Relaxed structures: P42/mnm MnO2(110) on F-43m AlAs(110)

4 cells of MnO2(110) on 3 of AlAs(110), with [001] along [001]; the film is strained by −1.0% and −3.0% in the plane and +0.6% along its normal. The learned potential PET-MAD placed the film on the substrate, for up to three pairs of terminations. DFT then relaxed up to 6 Å on each side of the interface, with the rest of the substrate held and the rest of the film rigid, and the same atoms of each slab alone.

The interface (27 Al, 27 As, 56 Mn and 112 O atoms), relaxed in r2SCAN+rVV10:
222
Lattice="0 5.6672 0 -12.0219 0 0 0 0 53.76" pbc="T T F"
As -10.022 4.08 7.35
As -6.015 4.08 7.35
As -2.008 4.08 7.35
Al -8.018 5.238 8.029
Al -4.011 5.238 8.029
Al -0.003 5.238 8.029
Al -10.018 2.849 9.472
Al -6.01 2.849 9.472
Al -2.003 2.849 9.472
As -8.015 1.425 9.585
As -4.008 1.425 9.585
As -0.001 1.425 9.585
As -10.017 4.222 11.549
As -6.01 4.222 11.549
As -2.003 4.222 11.549
Al -12.02 5.653 11.588
Al -8.013 5.653 11.588
Al -4.006 5.653 11.588
As -8.015 1.417 13.571
As -4.007 1.417 13.571
As 0 1.417 13.571
Al -10.018 2.834 13.571
Al -6.011 2.834 13.571
Al -2.004 2.834 13.571
Al -8.015 0 15.575
Al -4.007 0 15.575
Al 0 0 15.575
As -10.018 4.25 15.575
As -6.011 4.25 15.575
As -2.004 4.25 15.575
As -8.015 1.417 17.578
As -4.007 1.417 17.578
As 0 1.417 17.578
Al -10.018 2.834 17.578
Al -6.011 2.834 17.578
Al -2.004 2.834 17.578
As -1.999 4.293 19.532
As -10.002 4.23 19.603
As -6.024 4.231 19.6
Al -8.014 5.651 19.632
Al -3.999 5.66 19.56
Al -0.001 5.665 19.564
As -3.905 1.525 21.451
As -0.091 1.527 21.461
Al -9.979 2.632 21.499
Al -6.041 2.623 21.485
Al -2 3.049 21.62
As -8.011 1.197 21.813
As -10.102 4.3 23.248
As -5.903 4.292 23.226
Al -11.971 0.211 23.459
Al -4.052 0.217 23.453
As -2.003 4.501 23.619
Al -7.992 5.328 24.009
O -11.172 1.024 24.807
O -4.865 1.025 24.797
O -11.073 3.91 24.792
O -4.962 3.904 24.788
O -6.892 5.362 25.71
O -9.159 5.361 25.757
O -9.211 2.501 25.898
O -6.839 2.501 25.892
Mn -11.036 2.473 26.105
Mn -5.011 2.471 26.1
O -3.193 2.51 26.069
O -0.833 2.511 26.061
Mn -2.012 3.918 26.201
Mn -11.024 5.324 26.168
Mn -5.022 5.323 26.157
O -3.212 5.326 26.197
O -0.815 5.327 26.195
Mn -8.025 1.141 26.255
Mn -2.013 1.093 26.295
Mn -8.024 3.882 26.265
O -10.935 1.071 27.338
O -5.121 1.067 27.331
O -10.919 3.889 27.327
O -5.136 3.89 27.32
O -8.019 1.061 28.143
O -8.019 3.904 28.143
O -2.009 3.889 28.102
O -2.009 1.074 28.182
Mn -11.022 1.064 29.339
Mn -5.021 1.063 29.337
O -9.848 2.479 29.314
O -6.194 2.479 29.316
O -3.847 2.482 29.275
Mn -2.01 2.481 29.346
O -0.174 2.482 29.283
Mn -11.021 3.895 29.334
Mn -5.022 3.895 29.333
O -9.85 5.314 29.308
O -6.193 5.314 29.311
O -3.846 5.311 29.27
Mn -2.01 5.314 29.338
O -0.174 5.312 29.276
Mn -8.021 2.481 29.352
Mn -8.021 5.315 29.351
O -8.021 1.063 30.552
O -2.01 1.063 30.552
O -8.021 3.897 30.552
O -2.01 3.897 30.552
O -11.025 1.063 31.219
O -5.014 1.063 31.219
O -11.025 3.897 31.219
O -5.014 3.897 31.219
Mn -8.02 1.063 32.444
Mn -2.009 1.063 32.444
Mn -11.026 2.48 32.444
O -9.194 2.47 32.444
O -6.846 2.491 32.44
Mn -5.015 2.48 32.444
O -3.183 2.47 32.444
O -0.835 2.491 32.44
Mn -8.02 3.897 32.444
Mn -2.009 3.897 32.444
Mn -11.026 5.314 32.444
O -9.194 5.304 32.444
O -6.846 5.324 32.44
Mn -5.015 5.314 32.444
O -3.183 5.304 32.444
O -0.835 5.324 32.44
O -11.027 1.063 33.668
O -5.016 1.063 33.668
O -11.027 3.897 33.668
O -5.016 3.897 33.668
O -8.019 1.063 34.335
O -2.008 1.063 34.335
O -8.019 3.897 34.335
O -2.008 3.897 34.335
Mn -11.026 1.063 35.559
Mn -5.015 1.063 35.559
O -9.852 2.491 35.556
Mn -8.02 2.48 35.56
O -6.189 2.47 35.559
O -3.841 2.491 35.556
Mn -2.009 2.48 35.56
O -0.178 2.47 35.559
Mn -11.026 3.897 35.559
Mn -5.015 3.897 35.559
O -9.852 5.324 35.556
Mn -8.02 5.314 35.56
O -6.189 5.304 35.559
O -3.841 5.324 35.556
Mn -2.009 5.314 35.56
O -0.178 5.304 35.559
O -8.021 1.063 36.783
O -2.01 1.063 36.783
O -8.021 3.897 36.783
O -2.01 3.897 36.783
O -11.025 1.063 37.45
O -5.014 1.063 37.45
O -11.025 3.897 37.45
O -5.014 3.897 37.45
Mn -8.02 1.063 38.675
Mn -2.009 1.063 38.675
Mn -11.026 2.48 38.675
O -9.194 2.47 38.675
O -6.846 2.491 38.671
Mn -5.015 2.48 38.675
O -3.183 2.47 38.675
O -0.835 2.491 38.671
Mn -8.02 3.897 38.675
Mn -2.009 3.897 38.675
Mn -11.026 5.314 38.675
O -9.194 5.304 38.675
O -6.846 5.324 38.671
Mn -5.015 5.314 38.675
O -3.183 5.304 38.675
O -0.835 5.324 38.671
O -11.027 1.063 39.899
O -5.016 1.063 39.899
O -11.027 3.897 39.899
O -5.016 3.897 39.899
O -8.019 1.063 40.566
O -2.008 1.063 40.566
O -8.019 3.897 40.566
O -2.008 3.897 40.566
Mn -8.021 2.48 41.732
Mn -2.01 2.48 41.732
Mn -8.021 5.313 41.732
Mn -2.01 5.313 41.732
O -9.841 2.481 41.801
O -6.2 2.481 41.806
O -3.83 2.481 41.801
O -0.189 2.481 41.806
O -9.841 5.314 41.801
O -6.2 5.314 41.806
O -3.83 5.314 41.801
O -0.189 5.314 41.806
Mn -11.026 1.063 41.87
Mn -5.015 1.063 41.87
Mn -11.026 3.897 41.87
Mn -5.015 3.897 41.87
O -8.023 1.063 42.984
O -2.012 1.063 42.984
O -8.023 3.897 42.984
O -2.012 3.897 42.984
O -11.025 1.061 43.742
O -5.014 1.061 43.742
O -11.025 3.895 43.742
O -5.014 3.895 43.742
Mn -8.02 1.062 44.768
Mn -2.009 1.062 44.768
Mn -8.02 3.896 44.768
Mn -2.009 3.896 44.768
Mn -11.025 2.48 45.129
O -9.141 2.48 45.089
O -6.898 2.48 45.083
Mn -5.014 2.48 45.129
O -3.13 2.48 45.089
O -0.887 2.48 45.083
Mn -11.025 5.313 45.129
O -9.141 5.313 45.089
O -6.898 5.314 45.083
Mn -5.014 5.313 45.129
O -3.13 5.313 45.089
O -0.887 5.314 45.083
O -11.027 1.063 46.213
O -5.016 1.063 46.213
O -11.027 3.897 46.213
O -5.016 3.897 46.213

The strained slab of P42/mnm MnO2(110) alone (56 Mn and 112 O atoms), relaxed in r2SCAN+rVV10:
168
Lattice="0 5.6672 0 -12.0219 0 0 0 0 34.56" pbc="T T F"
O -11.024 0.855 6.723
O -5.015 0.855 6.723
O -11.024 3.689 6.723
O -5.015 3.688 6.723
O -9.163 2.272 7.793
O -6.876 2.272 7.793
O -3.152 2.272 7.794
O -0.865 2.272 7.793
O -9.163 5.105 7.793
O -6.876 5.105 7.793
O -3.152 5.105 7.794
O -0.865 5.105 7.793
Mn -11.025 2.272 7.851
Mn -5.014 2.271 7.851
Mn -11.025 5.106 7.851
Mn -5.014 5.105 7.851
Mn -8.02 0.855 8.051
Mn -2.009 0.855 8.051
Mn -8.02 3.689 8.051
Mn -2.009 3.688 8.051
O -11.025 0.855 9.164
O -5.015 0.855 9.164
O -11.025 3.689 9.164
O -5.015 3.688 9.164
O -8.019 0.855 9.832
O -2.008 0.855 9.832
O -8.019 3.689 9.832
O -2.008 3.689 9.832
Mn -11.025 0.855 11.001
Mn -5.014 0.855 11.001
O -9.84 2.272 11.046
O -6.198 2.272 11.047
O -3.829 2.272 11.046
O -0.187 2.272 11.047
Mn -11.025 3.689 11.001
Mn -5.014 3.688 11.001
O -9.84 5.106 11.046
O -6.198 5.105 11.047
O -3.829 5.105 11.046
O -0.187 5.106 11.047
Mn -8.019 2.272 11.085
Mn -2.008 2.272 11.085
Mn -8.019 5.106 11.085
Mn -2.008 5.106 11.085
O -8.02 0.855 12.273
O -2.009 0.855 12.273
O -8.02 3.689 12.273
O -2.009 3.689 12.273
O -11.023 0.855 12.94
O -5.012 0.855 12.94
O -11.023 3.689 12.94
O -5.012 3.689 12.94
Mn -8.018 0.855 14.165
Mn -2.007 0.855 14.165
Mn -11.024 2.272 14.165
O -9.193 2.262 14.165
O -6.844 2.283 14.161
Mn -5.013 2.272 14.165
O -3.182 2.262 14.165
O -0.833 2.283 14.161
Mn -8.018 3.689 14.165
Mn -2.007 3.689 14.165
Mn -11.024 5.106 14.165
O -9.193 5.096 14.165
O -6.844 5.116 14.161
Mn -5.013 5.106 14.165
O -3.182 5.096 14.165
O -0.833 5.116 14.161
O -11.025 0.855 15.389
O -5.014 0.855 15.389
O -11.025 3.689 15.389
O -5.014 3.689 15.389
O -8.018 0.855 16.056
O -2.007 0.855 16.056
O -8.018 3.689 16.056
O -2.007 3.689 16.056
Mn -11.024 0.855 17.28
Mn -5.013 0.855 17.28
O -9.85 2.283 17.276
Mn -8.018 2.272 17.28
O -6.187 2.262 17.28
O -3.839 2.283 17.276
Mn -2.007 2.272 17.28
O -0.176 2.262 17.28
Mn -11.024 3.689 17.28
Mn -5.013 3.689 17.28
O -9.85 5.116 17.276
Mn -8.018 5.106 17.28
O -6.187 5.096 17.28
O -3.839 5.116 17.276
Mn -2.007 5.106 17.28
O -0.176 5.096 17.28
O -8.02 0.855 18.504
O -2.009 0.855 18.504
O -8.02 3.689 18.504
O -2.009 3.689 18.504
O -11.023 0.855 19.171
O -5.012 0.855 19.171
O -11.023 3.689 19.171
O -5.012 3.689 19.171
Mn -8.018 0.855 20.396
Mn -2.007 0.855 20.396
Mn -11.024 2.272 20.396
O -9.193 2.262 20.396
O -6.844 2.283 20.392
Mn -5.013 2.272 20.396
O -3.182 2.262 20.396
O -0.833 2.283 20.392
Mn -8.018 3.689 20.396
Mn -2.007 3.689 20.396
Mn -11.024 5.106 20.396
O -9.193 5.096 20.396
O -6.844 5.116 20.392
Mn -5.013 5.106 20.396
O -3.182 5.096 20.396
O -0.833 5.116 20.392
O -11.025 0.855 21.62
O -5.014 0.855 21.62
O -11.025 3.689 21.62
O -5.014 3.689 21.62
O -8.018 0.855 22.287
O -2.007 0.855 22.287
O -8.018 3.689 22.287
O -2.007 3.689 22.287
O -9.839 2.272 23.522
Mn -8.019 2.272 23.453
O -6.199 2.272 23.527
O -3.828 2.272 23.522
Mn -2.008 2.272 23.453
O -0.188 2.272 23.527
O -9.839 5.106 23.522
Mn -8.019 5.105 23.453
O -6.199 5.106 23.527
O -3.828 5.106 23.522
Mn -2.008 5.105 23.453
O -0.188 5.106 23.527
Mn -11.024 0.855 23.591
Mn -5.013 0.855 23.591
Mn -11.024 3.689 23.591
Mn -5.013 3.689 23.591
O -8.021 0.855 24.705
O -2.01 0.855 24.705
O -8.021 3.689 24.705
O -2.01 3.689 24.705
O -11.023 0.853 25.463
O -5.012 0.853 25.463
O -11.023 3.687 25.463
O -5.012 3.687 25.463
Mn -8.018 0.854 26.489
Mn -2.007 0.854 26.489
Mn -8.018 3.688 26.489
Mn -2.007 3.688 26.489
Mn -11.023 2.272 26.85
O -9.139 2.272 26.81
O -6.896 2.272 26.803
Mn -5.012 2.272 26.85
O -3.128 2.272 26.81
O -0.885 2.272 26.803
Mn -11.023 5.105 26.85
O -9.139 5.105 26.81
O -6.896 5.105 26.803
Mn -5.012 5.105 26.85
O -3.128 5.105 26.81
O -0.885 5.105 26.803
O -11.025 0.855 27.934
O -5.014 0.855 27.934
O -11.025 3.689 27.934
O -5.014 3.689 27.934
